Relaxed structures from a DFT study of these cases:
- O in place of one Ir atom in the top plane of the Ir(111) surface
- O in place of one Ir atom 2.2 Å below the Ir(111) surface
- O in place of one Ir atom 4.4 Å below the Ir(111) surface

They can include metastable forms, forms that only their symmetry keeps from distorting, and reference structures, such as a clean host or a free molecule. Many lattices were held, and may come from another functional. Learned potentials proposed many of the starting structures, and made any amorphous part.

A slab (53 Ir and 1 O atoms), relaxed in rev-vdW-DF2 with the first 18 atoms held:
54
Lattice="8.1915 0 0 -4.0958 7.0941 0 0 0 24.6" pbc="T T F"
Ir 1.365 0.788 5.5
Ir 4.096 0.788 5.5
Ir 6.826 0.788 5.5
Ir 0 3.153 5.5
Ir 2.731 3.153 5.5
Ir 5.461 3.153 5.5
Ir -1.365 5.518 5.5
Ir 1.365 5.518 5.5
Ir 4.096 5.518 5.5
Ir 0 0 7.73
Ir 2.731 0 7.73
Ir 5.461 0 7.73
Ir -1.365 2.365 7.73
Ir 1.365 2.365 7.73
Ir 4.096 2.365 7.73
Ir -2.73 4.729 7.73
Ir 0 4.729 7.73
Ir 2.73 4.729 7.73
Ir 0.001 1.574 9.932
Ir 2.733 1.578 9.938
Ir 5.459 1.576 9.929
Ir 1.368 3.941 9.94
Ir 4.094 3.94 9.929
Ir -2.733 6.308 9.932
Ir 0.001 6.309 9.94
Ir 2.733 6.307 9.939
Ir -1.364 3.942 9.964
Ir 1.366 0.79 12.165
Ir 4.097 0.788 12.173
Ir 6.826 0.789 12.161
Ir 0.004 3.15 12.175
Ir 2.73 3.156 12.174
Ir 5.461 3.154 12.168
Ir -1.366 5.524 12.175
Ir 1.362 5.517 12.175
Ir 4.096 5.519 12.161
Ir 0.014 0.01 14.369
Ir 2.727 0.042 14.424
Ir 5.443 0.026 14.399
Ir 1.399 2.343 14.423
Ir 4.072 2.352 14.375
Ir 6.812 2.368 14.372
Ir -0.002 4.731 14.358
Ir 2.742 4.703 14.399
Ir 5.455 4.718 14.372
Ir -0.023 1.574 16.526
Ir -1.326 3.966 16.543
Ir 1.321 3.974 16.53
Ir -2.746 6.29 16.526
Ir 0.005 6.254 16.531
Ir 5.507 1.534 16.625
Ir 4.081 4.005 16.625
Ir 2.74 6.313 16.568
O 4.178 2.414 17.717

A slab (53 Ir and 1 O atoms), relaxed in rev-vdW-DF2 with the first 18 atoms held:
54
Lattice="8.1915 0 0 -4.0958 7.0941 0 0 0 24.6" pbc="T T F"
Ir 1.365 0.788 5.5
Ir 4.096 0.788 5.5
Ir 6.826 0.788 5.5
Ir 0 3.153 5.5
Ir 2.731 3.153 5.5
Ir 5.461 3.153 5.5
Ir -1.365 5.518 5.5
Ir 1.365 5.518 5.5
Ir 4.096 5.518 5.5
Ir 0 0 7.73
Ir 2.731 0 7.73
Ir 5.461 0 7.73
Ir -1.365 2.365 7.73
Ir 1.365 2.365 7.73
Ir 4.096 2.365 7.73
Ir -2.73 4.729 7.73
Ir 0 4.729 7.73
Ir 2.73 4.729 7.73
Ir 0.001 1.57 9.939
Ir 2.734 1.574 9.935
Ir 5.46 1.573 9.931
Ir 1.371 3.943 9.939
Ir 4.094 3.94 9.934
Ir -2.73 6.307 9.933
Ir 0.002 6.308 9.931
Ir 2.733 6.305 9.936
Ir -1.365 3.941 9.965
Ir 1.369 0.783 12.177
Ir 4.095 0.788 12.163
Ir 6.825 0.796 12.174
Ir 0.018 3.142 12.15
Ir 2.736 3.151 12.177
Ir 5.464 3.15 12.173
Ir -1.362 5.516 12.173
Ir 1.358 5.514 12.174
Ir 4.097 5.517 12.162
Ir 0.01 0.02 14.384
Ir 2.745 0.034 14.419
Ir 5.443 0.01 14.371
Ir 1.389 2.35 14.412
Ir 4.073 2.334 14.419
Ir 6.806 2.369 14.382
Ir -2.728 4.727 14.351
Ir -0.014 4.744 14.382
Ir 2.718 4.71 14.384
Ir -0.046 1.585 16.526
Ir -1.373 3.945 16.547
Ir 1.335 3.975 16.526
Ir 4.095 4.005 16.528
Ir -2.787 6.274 16.528
Ir 5.502 1.639 16.642
Ir -0.033 6.238 16.642
Ir 2.768 6.283 16.559
O 4.154 0.754 17.7

A slab (53 Ir and 1 O atoms), relaxed in rev-vdW-DF2 with the first 18 atoms held:
54
Lattice="8.1915 0 0 -4.0958 7.0941 0 0 0 24.6" pbc="T T F"
Ir 1.365 0.788 5.5
Ir 4.096 0.788 5.5
Ir 6.826 0.788 5.5
Ir 0 3.153 5.5
Ir 2.731 3.153 5.5
Ir 5.461 3.153 5.5
Ir -1.365 5.518 5.5
Ir 1.365 5.518 5.5
Ir 4.096 5.518 5.5
Ir 0 0 7.73
Ir 2.731 0 7.73
Ir 5.461 0 7.73
Ir -1.365 2.365 7.73
Ir 1.365 2.365 7.73
Ir 4.096 2.365 7.73
Ir -2.73 4.729 7.73
Ir 0 4.729 7.73
Ir 2.73 4.729 7.73
Ir -0.007 1.571 9.94
Ir 2.739 1.571 9.94
Ir 5.461 1.576 9.936
Ir -1.361 3.938 9.933
Ir 1.366 3.95 9.94
Ir 4.093 3.938 9.933
Ir -2.73 6.31 9.933
Ir 0 6.305 9.936
Ir 2.731 6.305 9.936
Ir 1.366 0.783 12.166
Ir 4.12 0.774 12.187
Ir 6.804 0.774 12.188
Ir 5.462 3.134 12.169
Ir -0.002 3.154 12.166
Ir 2.735 3.154 12.165
Ir -1.349 5.526 12.169
Ir 1.366 5.543 12.188
Ir 4.081 5.526 12.169
Ir 1.367 2.363 14.34
Ir 2.746 0.004 14.354
Ir 8.18 0.005 14.353
Ir 4.099 2.348 14.354
Ir 6.825 2.348 14.353
Ir -2.729 4.728 14.395
Ir 0.013 4.735 14.353
Ir 2.72 4.736 14.353
O 1.368 7.092 15.654
Ir 0.002 1.575 16.52
Ir 2.733 1.575 16.521
Ir 1.367 3.939 16.52
Ir 5.463 1.739 16.6
Ir -1.337 3.924 16.565
Ir 4.071 3.924 16.565
Ir -0.14 6.222 16.6
Ir 2.876 6.221 16.6
Ir -2.728 6.335 16.565

A slab (53 Ir and 1 O atoms), relaxed in rev-vdW-DF2 with the first 18 atoms held:
54
Lattice="8.1915 0 0 -4.0958 7.0941 0 0 0 24.6" pbc="T T F"
Ir 1.365 0.788 5.5
Ir 4.096 0.788 5.5
Ir 6.826 0.788 5.5
Ir 0 3.153 5.5
Ir 2.731 3.153 5.5
Ir 5.461 3.153 5.5
Ir -1.365 5.518 5.5
Ir 1.365 5.518 5.5
Ir 4.096 5.518 5.5
Ir 0 0 7.73
Ir 2.731 0 7.73
Ir 5.461 0 7.73
Ir -1.365 2.365 7.73
Ir 1.365 2.365 7.73
Ir 4.096 2.365 7.73
Ir -2.73 4.729 7.73
Ir 0 4.729 7.73
Ir 2.73 4.729 7.73
Ir -0.009 1.571 9.935
Ir 2.739 1.571 9.935
Ir 5.461 1.576 9.934
Ir -1.369 3.943 9.939
Ir 4.099 3.943 9.939
Ir 1.365 3.951 9.935
Ir -2.731 6.301 9.939
Ir 0 6.306 9.934
Ir 2.73 6.306 9.934
Ir 1.365 0.783 12.162
Ir 4.013 0.836 12.193
Ir 6.908 0.836 12.193
Ir -0.004 3.155 12.161
Ir 2.734 3.155 12.162
Ir 5.46 3.152 12.182
Ir 1.365 5.422 12.193
Ir -1.365 5.518 12.182
Ir 4.094 5.518 12.182
O 5.46 0 13.33
Ir -1.36 2.375 14.415
Ir 1.364 2.364 14.365
Ir 4.09 2.376 14.416
Ir -2.731 4.729 14.415
Ir -0.007 4.719 14.415
Ir 2.738 4.719 14.415
Ir -4.084 7.093 14.415
Ir -1.378 7.093 14.416
Ir 5.461 1.519 16.477
Ir 0.049 6.333 16.478
Ir 2.681 6.334 16.478
Ir -0.016 1.566 16.561
Ir 2.746 1.567 16.561
Ir -1.358 3.937 16.584
Ir 4.089 3.937 16.584
Ir 1.365 3.959 16.561
Ir -2.731 6.313 16.584

A slab (53 Ir and 1 O atoms), relaxed in rev-vdW-DF2 with the first 18 atoms held:
54
Lattice="8.1915 0 0 -4.0958 7.0941 0 0 0 24.6" pbc="T T F"
Ir 1.365 0.788 5.5
Ir 4.096 0.788 5.5
Ir 6.826 0.788 5.5
Ir 0 3.153 5.5
Ir 2.731 3.153 5.5
Ir 5.461 3.153 5.5
Ir -1.365 5.518 5.5
Ir 1.365 5.518 5.5
Ir 4.096 5.518 5.5
Ir 0 0 7.73
Ir 2.731 0 7.73
Ir 5.461 0 7.73
Ir -1.365 2.365 7.73
Ir 1.365 2.365 7.73
Ir 4.096 2.365 7.73
Ir -2.73 4.729 7.73
Ir 0 4.729 7.73
Ir 2.73 4.729 7.73
Ir -0.006 1.565 9.937
Ir 2.73 1.568 9.945
Ir 5.467 1.565 9.937
Ir 1.364 3.947 9.942
Ir 4.097 3.946 9.942
Ir -1.365 4.001 9.87
Ir -2.738 6.328 9.941
Ir 0.007 6.329 9.941
Ir 2.731 6.306 9.941
O -1.365 4.47 11.837
Ir 1.389 0.729 12.173
Ir 4.072 0.729 12.173
Ir 6.826 0.766 12.173
Ir 0.083 3.103 12.215
Ir 2.73 3.129 12.171
Ir 5.377 3.104 12.215
Ir 1.378 5.522 12.175
Ir 4.083 5.522 12.175
Ir 1.373 2.328 14.393
Ir 4.087 2.328 14.393
Ir 6.826 2.357 14.4
Ir -2.72 4.729 14.409
Ir -0.011 4.729 14.409
Ir 2.731 4.701 14.385
Ir -1.365 7.029 14.369
Ir 1.354 7.068 14.379
Ir 4.107 7.068 14.38
Ir -0.001 1.546 16.571
Ir 5.462 1.546 16.571
Ir 2.73 1.57 16.573
Ir -1.365 3.928 16.586
Ir 1.381 3.904 16.566
Ir 4.081 3.904 16.566
Ir -2.724 6.282 16.584
Ir -0.007 6.282 16.584
Ir 2.73 6.29 16.56

A slab (53 Ir and 1 O atoms), relaxed in rev-vdW-DF2 with the first 18 atoms held:
54
Lattice="8.1915 0 0 -4.0958 7.0941 0 0 0 24.6" pbc="T T F"
Ir 1.365 0.788 5.5
Ir 4.096 0.788 5.5
Ir 6.826 0.788 5.5
Ir 0 3.153 5.5
Ir 2.731 3.153 5.5
Ir 5.461 3.153 5.5
Ir -1.365 5.518 5.5
Ir 1.365 5.518 5.5
Ir 4.096 5.518 5.5
Ir 0 0 7.73
Ir 2.731 0 7.73
Ir 5.461 0 7.73
Ir -1.365 2.365 7.73
Ir 1.365 2.365 7.73
Ir 4.096 2.365 7.73
Ir -2.73 4.729 7.73
Ir 0 4.729 7.73
Ir 2.73 4.729 7.73
Ir 0.007 1.574 9.931
Ir 2.73 1.561 9.943
Ir 5.467 1.573 9.937
Ir -1.38 3.946 9.924
Ir 1.355 3.947 9.931
Ir 4.109 3.95 9.943
Ir -0.012 6.317 9.924
Ir 2.736 6.301 9.931
Ir -2.714 6.296 9.951
Ir -0.015 3.074 12.126
Ir 1.426 5.57 12.126
Ir 1.387 0.748 12.166
Ir 4.079 0.812 12.164
Ir 6.829 0.786 12.174
Ir 2.736 3.15 12.169
Ir 5.432 3.155 12.164
Ir 4.142 5.519 12.167
O -0.485 5.009 12.501
Ir 2.702 0.002 14.387
Ir 5.438 0.007 14.381
Ir 8.19 0.001 14.378
Ir 1.366 2.365 14.387
Ir 4.088 2.369 14.379
Ir 6.809 2.379 14.381
Ir 2.731 4.729 14.387
Ir 5.445 4.753 14.387
Ir -0.034 4.748 14.483
Ir -0.014 1.584 16.561
Ir 2.728 1.605 16.571
Ir 5.439 1.588 16.575
Ir -1.396 3.93 16.585
Ir 4.07 3.928 16.571
Ir 1.35 3.95 16.588
Ir -2.741 6.311 16.577
Ir -0.006 6.335 16.585
Ir 2.717 6.315 16.561
